Relaxed structures from a DFT study of Si on As's site at the As core of the Frank partial of vacancy type in GaAs (F-43m)

They can include metastable forms and reference structures, such as a clean host or a free molecule. Learned potentials proposed many of the starting structures, and made any amorphous part.

The defect in the dipole's cell (As307Ga308Si, charge -1), relaxed in r2SCAN:
616
Lattice="21.3215 -21.2769 -1.8854 20.0624 21.2769 1.9412 0 0 16.0337" pbc="T T T"
As 23.97 -11.876 0.05
Ga 26.289 -11.042 0.028
As 26.292 -8.583 0.033
Ga 28.539 -7.616 0.008
As 33.069 -7.457 0.032
Ga 7.861 -6.631 0.043
As 28.513 -5.207 0.022
Ga 24.008 -4.543 0.041
As 7.922 -4.177 0.032
Ga 30.557 -3.881 0.035
As 35.28 -3.736 0.05
Ga 10.275 -3.517 -0.033
Ga 3.356 -2.957 0.029
As 24.103 -2.109 0.039
Ga 29.543 -1.699 0.035
Ga 26.365 -1.223 0.022
As 3.498 -0.472 0.04
As 37.709 -0.355 0.048
As 19.106 -18.343 0.091
Ga 21.495 -17.582 0.093
As 21.584 -15.118 0.072
Ga 23.943 -14.34 0.059
Ga 16.945 -14.099 0.076
As 17 -11.634 0.069
Ga 19.346 -10.947 0.064
Ga 12.429 -10.394 0.077
As 19.378 -8.497 0.061
As 12.444 -7.944 0.088
Ga 21.7 -7.753 0.052
Ga 14.809 -7.377 0.058
Ga 35.273 -6.264 0.051
As 21.708 -5.308 0.052
As 14.839 -4.947 0.058
Ga 17.183 -4.323 0.066
Ga 37.638 -2.852 0.055
As 17.244 -1.906 0.085
Ga 19.555 -1.173 0.067
Ga 12.589 -0.59 0.09
Ga 14.951 2.119 0.224
As 12.614 1.76 0.897
Ga 9.477 7.562 1.786
As 7.36 6.186 1.941
As 14.091 7.65 1.924
As 9.534 10.023 1.876
As 16.305 11.024 1.95
Ga 11.684 11.329 1.912
Ga 27.462 -14.291 2.035
As 27.474 -11.788 2.041
Ga 29.688 -10.626 2.015
As 29.762 -8.161 2.031
Ga 25.151 -7.767 2.04
Ga 31.893 -6.787 2.04
As 25.152 -5.316 2.041
Ga 27.411 -4.387 2.026
As 31.89 -4.275 2.04
As 4.505 -3.835 2.032
Ga 6.898 -3.161 2.022
Ga 34.055 -2.936 2.047
As 27.729 -1.955 2.03
As 13.697 -1.697 2.047
Ga 22.994 -1.248 2.048
As 7.168 -0.648 2.004
As 34.065 -0.306 2.04
Ga 4.823 0.309 2.021
Ga 31.874 0.995 2.029
As 22.99 1.179 2.045
Ga 25.296 1.955 2.032
As 4.973 2.815 2.009
As 32.156 3.478 2.021
Ga 7.383 3.607 2.011
Ga 34.541 4.033 2.023
As 25.301 4.362 2.023
As 18.537 4.524 2.042
Ga 27.646 4.931 2.02
Ga 20.823 5.303 2.026
As 34.651 6.52 2.012
As 27.724 7.363 2.004
As 20.844 7.742 1.992
Ga 30.102 7.87 2.007
Ga 23.157 8.48 1.996
Ga 16.333 8.581 1.962
As 30.124 10.326 1.998
As 23.185 10.922 1.982
Ga 25.523 11.606 1.988
Ga 18.61 11.865 1.964
As 25.559 14.049 1.977
As 18.635 14.321 1.955
Ga 20.976 15.105 1.965
As 21.044 17.564 1.958
As 22.681 -18.408 2.102
Ga 17.938 -17.49 2.093
As 25.12 -15.15 2.067
As 18.062 -15.011 2.08
Ga 20.425 -14.278 2.077
As 20.479 -11.814 2.067
As 13.546 -11.333 2.07
Ga 22.816 -11.046 2.056
Ga 15.898 -10.71 2.073
As 22.842 -8.587 2.053
As 15.921 -8.261 2.072
As 8.959 -7.564 2.052
Ga 18.267 -7.619 2.066
Ga 11.309 -6.95 2.063
As 18.293 -5.183 2.069
As 11.314 -4.479 2.05
Ga 20.606 -4.453 2.059
Ga 13.717 -4.094 2.062
As 20.689 -2.016 2.061
Ga 16.072 -1.076 2.076
Ga 38.952 0.453 2.051
As 16.259 1.316 2.095
Ga 18.522 2.093 2.063
Ga 13.992 5.253 2.121
As 11.571 4.736 2.526
As 12.751 1.5 3.4
As 10.85 6.875 3.665
Ga 12.893 8.273 3.905
As 12.89 10.708 3.924
As 15.147 14.248 3.943
As 17.501 17.598 3.948
As 19.968 20.876 3.948
Ga 26.276 -11.041 4.046
As 26.283 -8.58 4.047
As 12.448 -7.935 4.042
Ga 28.515 -7.584 4.028
As 33.074 -7.47 4.042
As 28.5 -5.185 4.038
Ga 24.013 -4.546 4.048
Ga 30.555 -3.878 4.041
As 35.279 -3.737 4.049
Ga 3.355 -2.96 4.026
Ga 29.542 -1.697 4.017
Ga 26.369 -1.229 4.045
As 3.498 -0.476 3.998
Ga 1.163 0.394 3.996
As 30.534 0.5 4.038
Ga 35.359 0.516 4.036
As 26.399 1.152 4.046
Ga 15.045 2.111 4.033
As 8.555 2.607 4.043
As 35.616 3.048 4.032
Ga 3.754 3.647 3.993
As 28.736 4.12 4.043
As 21.915 4.453 4.037
Ga 31.123 4.483 4.037
Ga 24.22 5.194 4.043
Ga 17.43 5.345 4.045
As 31.21 6.94 4.017
Ga 33.575 7.485 4.019
As 24.271 7.623 4.001
As 17.438 7.779 3.986
Ga 26.61 8.28 3.988
Ga 19.733 8.586 3.998
As 26.641 10.712 3.986
As 19.747 11.034 3.975
Ga 29.016 11.257 4
Ga 15.128 11.769 3.952
Ga 22.073 11.798 3.983
As 22.119 14.254 3.972
Ga 24.473 14.971 3.981
Ga 17.465 15.128 3.956
Ga 19.872 18.398 3.957
As 19.107 -18.344 4.102
Ga 21.496 -17.585 4.106
As 21.581 -15.12 4.085
Ga 23.939 -14.344 4.075
Ga 16.944 -14.104 4.082
As 23.962 -11.878 4.063
As 17.001 -11.639 4.074
Ga 19.347 -10.949 4.072
Ga 12.437 -10.386 4.06
As 19.38 -8.499 4.068
Ga 21.703 -7.755 4.059
Ga 14.81 -7.362 4.081
Ga 7.86 -6.63 4.055
Ga 35.274 -6.266 4.057
As 21.712 -5.31 4.06
As 14.835 -4.926 4.085
Ga 17.185 -4.322 4.074
As 7.902 -4.16 4.057
Ga 37.637 -2.851 4.063
As 24.106 -2.111 4.053
As 17.245 -1.904 4.061
Ga 19.556 -1.167 4.055
Ga 12.713 -0.795 4.121
As 37.708 -0.354 4.053
Ga 8.239 0.098 4.132
As 19.564 1.264 4.092
Ga 21.861 2.018 4.05
As 15.17 4.505 4.085
Ga 10.277 -3.649 4.162
Ga 11.029 3.091 4.251
As 10.353 -1.228 4.806
Ga 28.613 1.829 4.8
Ga 9.561 7.323 5.786
As 9.598 9.875 5.834
As 7.349 6.143 5.901
As 13.993 7.524 5.939
Ga 11.684 11.308 5.926
Ga 27.497 -14.316 6.049
As 27.489 -11.806 6.037
Ga 29.716 -10.67 5.959
As 29.774 -8.19 6.005
Ga 31.891 -6.784 6.038
Ga 27.41 -4.378 6.046
As 31.889 -4.269 6.046
As 4.47 -3.849 6.041
As 27.748 -1.95 6.045
As 34.125 -0.336 6.048
Ga 4.666 0.333 6.028
Ga 31.934 0.874 6.039
Ga 25.223 1.914 6.04
As 4.953 2.817 5.999
As 32.153 3.414 6.03
Ga 7.381 3.592 6.016
Ga 34.526 4.024 6.034
As 25.343 4.343 6.028
Ga 27.671 5.064 6.025
Ga 20.807 5.292 6.042
As 34.649 6.511 6.025
As 27.71 7.461 6.012
As 20.857 7.735 5.998
Ga 30.106 7.888 6.015
Ga 16.248 8.514 5.981
Ga 23.168 8.483 6.003
As 30.132 10.339 6.006
As 23.188 10.924 5.989
As 16.281 10.978 5.962
Ga 25.532 11.589 5.996
Ga 18.59 11.843 5.975
As 25.562 14.04 5.989
As 18.625 14.306 5.964
Ga 20.968 15.096 5.972
As 21.041 17.558 5.963
As 22.692 -18.407 6.115
Ga 17.935 -17.489 6.102
As 25.138 -15.151 6.076
As 18.059 -15.009 6.089
Ga 20.42 -14.277 6.086
As 20.477 -11.813 6.077
As 13.537 -11.314 6.077
Ga 22.812 -11.043 6.067
Ga 15.897 -10.725 6.078
As 22.84 -8.584 6.064
As 15.923 -8.282 6.073
Ga 25.149 -7.762 6.052
As 8.973 -7.57 6.059
Ga 18.267 -7.625 6.073
Ga 11.36 -7.089 6.075
As 25.152 -5.311 6.054
As 18.29 -5.191 6.074
As 11.411 -4.663 6.081
Ga 20.603 -4.459 6.064
Ga 13.746 -4.011 6.097
Ga 6.841 -3.169 6.061
Ga 34.07 -2.951 6.054
As 20.662 -2.025 6.066
As 13.854 -1.568 6.137
Ga 22.972 -1.259 6.055
Ga 16.203 -1.036 6.085
As 6.925 -0.639 6.08
Ga 38.959 0.452 6.059
As 22.946 1.168 6.052
As 16.059 1.368 6.138
Ga 18.389 2.108 6.082
As 18.508 4.535 6.07
Ga 13.896 5.075 6.072
As 12.107 3.435 6.385
As 10.384 -1.19 7.335
Ga 28.614 1.831 7.273
As 10.704 6.859 7.845
Ga 12.828 8.197 7.937
As 12.873 10.661 7.936
Ga 26.289 -11.042 8.046
As 26.292 -8.583 8.049
Ga 28.539 -7.616 8.025
As 33.069 -7.457 8.049
As 28.513 -5.207 8.039
As 7.917 -4.169 8.049
Ga 10.284 -3.62 7.987
Ga 3.356 -2.957 8.047
Ga 26.366 -1.224 8.038
Ga 8.332 0.197 7.964
Ga 1.161 0.396 8.034
As 30.533 0.5 8.038
As 26.401 1.156 8.035
As 8.586 2.816 8.047
As 35.616 3.045 8.038
Ga 3.774 3.648 8.006
As 28.735 4.126 8.012
As 21.923 4.45 8.04
Ga 31.124 4.484 8.018
Ga 24.226 5.193 8.015
As 31.211 6.941 8.018
Ga 33.571 7.498 8.024
As 24.27 7.623 8.013
As 17.446 7.778 7.982
Ga 26.609 8.277 8.033
Ga 19.739 8.583 7.992
As 26.639 10.709 8.012
As 19.748 11.031 7.981
Ga 29.011 11.253 8.009
Ga 15.108 11.755 7.957
Ga 22.073 11.793 7.99
As 15.14 14.242 7.952
As 22.111 14.247 7.98
Ga 24.461 14.96 7.986
Ga 17.461 15.126 7.964
As 17.503 17.599 7.956
Ga 19.878 18.401 7.965
As 19.991 20.879 7.956
As 19.105 -18.343 8.108
Ga 21.495 -17.581 8.111
As 21.583 -15.118 8.089
Ga 23.943 -14.34 8.078
Ga 16.946 -14.099 8.093
As 23.969 -11.876 8.067
As 17.001 -11.634 8.086
Ga 19.347 -10.948 8.081
Ga 12.43 -10.399 8.094
As 19.379 -8.498 8.078
As 12.446 -7.946 8.106
Ga 21.701 -7.754 8.069
Ga 14.814 -7.387 8.074
Ga 7.868 -6.636 8.06
Ga 35.272 -6.264 8.068
As 21.709 -5.308 8.069
As 14.848 -4.957 8.076
Ga 24.009 -4.544 8.058
Ga 17.192 -4.327 8.082
Ga 30.556 -3.881 8.052
As 35.279 -3.736 8.066
Ga 37.638 -2.852 8.072
As 24.105 -2.109 8.055
As 17.247 -1.909 8.104
Ga 29.544 -1.699 8.052
Ga 19.559 -1.173 8.084
Ga 12.705 -0.6 8.111
As 3.495 -0.472 8.058
As 37.708 -0.355 8.065
Ga 35.359 0.514 8.061
As 19.57 1.258 8.055
Ga 21.865 2.016 8.057
As 15.11 4.519 8.116
Ga 17.385 5.347 8.079
Ga 14.955 2.114 8.237
Ga 10.732 4.348 8.165
As 12.602 1.731 8.893
Ga 9.473 7.564 9.805
As 14.091 7.652 9.941
As 9.533 10.025 9.894
Ga 11.684 11.33 9.929
Ga 29.687 -10.626 10.034
As 29.761 -8.161 10.048
Ga 27.411 -4.387 10.043
As 4.507 -3.834 10.05
As 27.729 -1.955 10.047
As 7.171 -0.652 10.042
Ga 4.817 0.311 10.038
Ga 31.874 0.994 10.047
Ga 25.297 1.955 10.049
As 4.971 2.815 10.028
As 32.156 3.477 10.038
Ga 7.384 3.596 10.043
Ga 34.541 4.033 10.04
As 25.302 4.362 10.039
Ga 27.646 4.93 10.037
Ga 20.824 5.303 10.042
As 7.361 6.179 9.957
As 34.651 6.519 10.029
As 27.725 7.363 10.021
As 20.845 7.743 10.009
Ga 30.103 7.869 10.024
Ga 23.159 8.482 10.013
Ga 16.335 8.581 9.98
As 30.124 10.325 10.016
As 23.187 10.925 9.999
As 16.306 11.024 9.967
Ga 25.528 11.608 10.005
Ga 18.611 11.865 9.981
As 25.564 14.055 9.994
As 18.636 14.321 9.972
Ga 20.977 15.104 9.983
As 21.044 17.564 9.975
As 22.682 -18.409 10.119
Ga 17.938 -17.49 10.111
As 25.12 -15.15 10.084
As 18.062 -15.011 10.097
Ga 20.425 -14.278 10.095
Ga 27.463 -14.293 10.053
As 20.479 -11.814 10.085
As 27.474 -11.789 10.057
As 13.547 -11.335 10.087
Ga 22.816 -11.046 10.073
Ga 15.899 -10.712 10.09
As 22.841 -8.587 10.07
As 15.922 -8.263 10.091
Ga 25.151 -7.767 10.057
As 8.96 -7.562 10.073
Ga 18.268 -7.62 10.083
Ga 11.31 -6.955 10.081
Ga 31.893 -6.786 10.057
As 25.152 -5.316 10.059
As 18.295 -5.184 10.088
As 11.322 -4.476 10.093
Ga 20.607 -4.453 10.076
As 31.889 -4.275 10.057
Ga 13.731 -4.113 10.082
Ga 6.9 -3.165 10.055
Ga 34.055 -2.936 10.064
As 20.692 -2.017 10.077
As 13.707 -1.719 10.093
Ga 22.997 -1.248 10.064
Ga 16.08 -1.078 10.096
As 34.065 -0.306 10.057
Ga 38.951 0.454 10.067
As 22.991 1.179 10.062
As 16.257 1.314 10.112
Ga 18.521 2.092 10.08
As 18.538 4.523 10.06
Ga 13.993 5.257 10.144
As 11.571 4.738 10.556
As 12.747 1.486 11.404
As 10.848 6.879 11.682
Ga 12.895 8.275 11.924
As 12.89 10.709 11.941
Ga 28.515 -7.583 12.045
Ga 3.356 -2.96 12.047
Ga 29.542 -1.697 12.034
As 3.498 -0.477 12.016
Ga 1.164 0.394 12.011
Ga 15.038 2.107 12.049
As 35.616 3.048 12.049
Ga 3.756 3.646 12.017
As 31.21 6.94 12.034
Ga 33.575 7.484 12.036
As 24.272 7.624 12.018
As 17.438 7.778 12.004
Ga 26.611 8.28 12.004
Ga 19.733 8.586 12.015
As 26.642 10.713 12.003
As 19.748 11.034 11.992
Ga 29.017 11.257 12.017
Ga 15.129 11.769 11.969
Ga 22.074 11.798 12
As 15.147 14.248 11.96
As 22.12 14.254 11.989
Ga 24.475 14.971 12.001
Ga 17.465 15.128 11.973
As 17.501 17.598 11.965
Ga 19.871 18.398 11.974
As 19.966 20.876 11.964
As 19.107 -18.344 12.118
Ga 21.496 -17.585 12.124
As 21.582 -15.121 12.102
Ga 23.94 -14.344 12.092
Ga 16.944 -14.104 12.099
As 23.962 -11.878 12.08
As 17 -11.639 12.092
Ga 26.277 -11.041 12.062
Ga 19.346 -10.949 12.089
Ga 12.437 -10.386 12.075
As 26.283 -8.581 12.063
As 19.38 -8.499 12.086
As 12.448 -7.935 12.061
Ga 21.702 -7.755 12.076
As 33.074 -7.47 12.059
Ga 14.81 -7.362 12.1
Ga 7.862 -6.624 12.078
Ga 35.274 -6.266 12.074
As 21.712 -5.31 12.078
As 28.5 -5.184 12.055
As 14.834 -4.927 12.113
Ga 24.012 -4.546 12.066
Ga 17.183 -4.322 12.092
As 7.906 -4.156 12.084
Ga 30.555 -3.878 12.059
As 35.28 -3.737 12.066
Ga 37.637 -2.851 12.079
As 24.105 -2.111 12.07
As 17.25 -1.904 12.08
Ga 19.56 -1.167 12.07
Ga 26.368 -1.229 12.062
As 37.708 -0.354 12.07
As 30.534 0.5 12.055
Ga 35.359 0.516 12.053
As 26.399 1.152 12.063
As 19.562 1.264 12.11
Ga 21.859 2.019 12.067
As 8.556 2.597 12.066
As 28.736 4.119 12.06
As 15.17 4.502 12.104
As 21.916 4.453 12.053
Ga 31.123 4.482 12.054
Ga 24.221 5.194 12.059
Ga 17.429 5.344 12.063
Ga 10.277 -3.619 12.208
Ga 12.69 -0.803 12.157
Ga 8.272 0.079 12.171
Ga 11.029 3.078 12.268
Ga 28.613 1.829 12.817
As 10.354 -1.22 12.869
Ga 9.561 7.322 13.811
As 7.35 6.144 13.917
As 9.599 9.874 13.851
Ga 11.684 11.307 13.943
Ga 29.717 -10.67 13.976
As 29.774 -8.19 14.022
Ga 4.68 0.325 14.043
As 4.959 2.813 14.017
As 32.153 3.414 14.047
Ga 7.388 3.592 14.043
As 25.343 4.343 14.045
Ga 27.671 5.064 14.042
As 34.649 6.511 14.043
As 13.993 7.522 13.956
As 27.71 7.461 14.029
As 20.858 7.735 14.015
Ga 30.106 7.889 14.032
Ga 16.247 8.514 13.997
Ga 23.168 8.484 14.02
As 30.132 10.34 14.024
As 23.189 10.925 14.006
As 16.281 10.978 13.979
Ga 25.533 11.591 14.014
Ga 18.59 11.843 13.992
As 25.565 14.042 14.008
As 18.626 14.306 13.98
Ga 20.969 15.096 13.989
As 21.042 17.558 13.979
As 22.693 -18.408 14.131
Ga 17.935 -17.489 14.119
As 25.139 -15.152 14.092
As 18.059 -15.009 14.106
Ga 20.421 -14.277 14.103
Ga 27.498 -14.315 14.065
As 20.477 -11.813 14.094
As 27.489 -11.806 14.053
As 13.536 -11.312 14.094
Ga 22.812 -11.043 14.084
Ga 15.896 -10.723 14.096
As 22.84 -8.584 14.081
As 15.921 -8.28 14.093
Ga 25.149 -7.762 14.069
As 8.975 -7.568 14.079
Ga 18.265 -7.623 14.091
Ga 11.361 -7.074 14.091
Ga 31.891 -6.784 14.055
As 25.152 -5.311 14.071
As 18.288 -5.189 14.093
As 11.4 -4.658 14.119
Ga 20.6 -4.459 14.082
Ga 27.41 -4.378 14.063
As 31.889 -4.269 14.063
Ga 13.729 -3.99 14.115
As 4.472 -3.849 14.058
Ga 6.842 -3.156 14.09
Ga 34.07 -2.951 14.071
As 20.661 -2.024 14.084
As 27.748 -1.95 14.063
Ga 22.971 -1.259 14.072
Ga 16.193 -1.039 14.097
As 6.93 -0.634 14.114
As 34.126 -0.336 14.066
Ga 38.961 0.451 14.076
Ga 31.934 0.874 14.056
As 22.945 1.168 14.068
Ga 25.222 1.914 14.057
Ga 18.382 2.108 14.098
Ga 34.526 4.024 14.051
As 18.51 4.535 14.086
Ga 13.896 5.072 14.091
Ga 20.808 5.293 14.058
As 13.852 -1.551 14.173
As 16.055 1.367 14.156
As 12.11 3.429 14.399
Si 10.394 -1.185 15.347
Ga 28.614 1.832 15.29
As 10.709 6.845 15.862
Ga 8.441 0.145 15.978
Ga 3.776 3.646 16.021
As 28.735 4.126 16.029
Ga 31.124 4.484 16.035
Ga 24.225 5.193 16.032
As 31.21 6.942 16.035
Ga 33.571 7.5 16.04
As 24.269 7.623 16.03
As 17.448 7.783 15.998
Ga 12.824 8.193 15.953
Ga 26.609 8.277 16.05
Ga 19.741 8.586 16.009
As 12.874 10.658 15.952
As 26.639 10.709 16.029
As 19.748 11.033 15.997
Ga 29.011 11.257 16.026
Ga 15.108 11.754 15.974
Ga 22.073 11.795 16.007
As 15.141 14.241 15.968
As 22.11 14.248 15.997
Ga 24.46 14.962 16.005
Ga 17.461 15.126 15.98
As 17.503 17.598 15.972
Ga 19.878 18.401 15.982
As 19.993 20.879 15.973
Ga 1.165 0.394 16.051
As 30.533 0.501 16.055
Ga 35.36 0.514 16.078
As 26.4 1.156 16.051
As 19.568 1.259 16.07
Ga 21.863 2.016 16.073
As 8.586 2.81 16.068
As 35.616 3.045 16.055
As 15.119 4.523 16.13
As 21.923 4.451 16.057
Ga 17.388 5.353 16.094
Ga 10.713 4.319 16.176
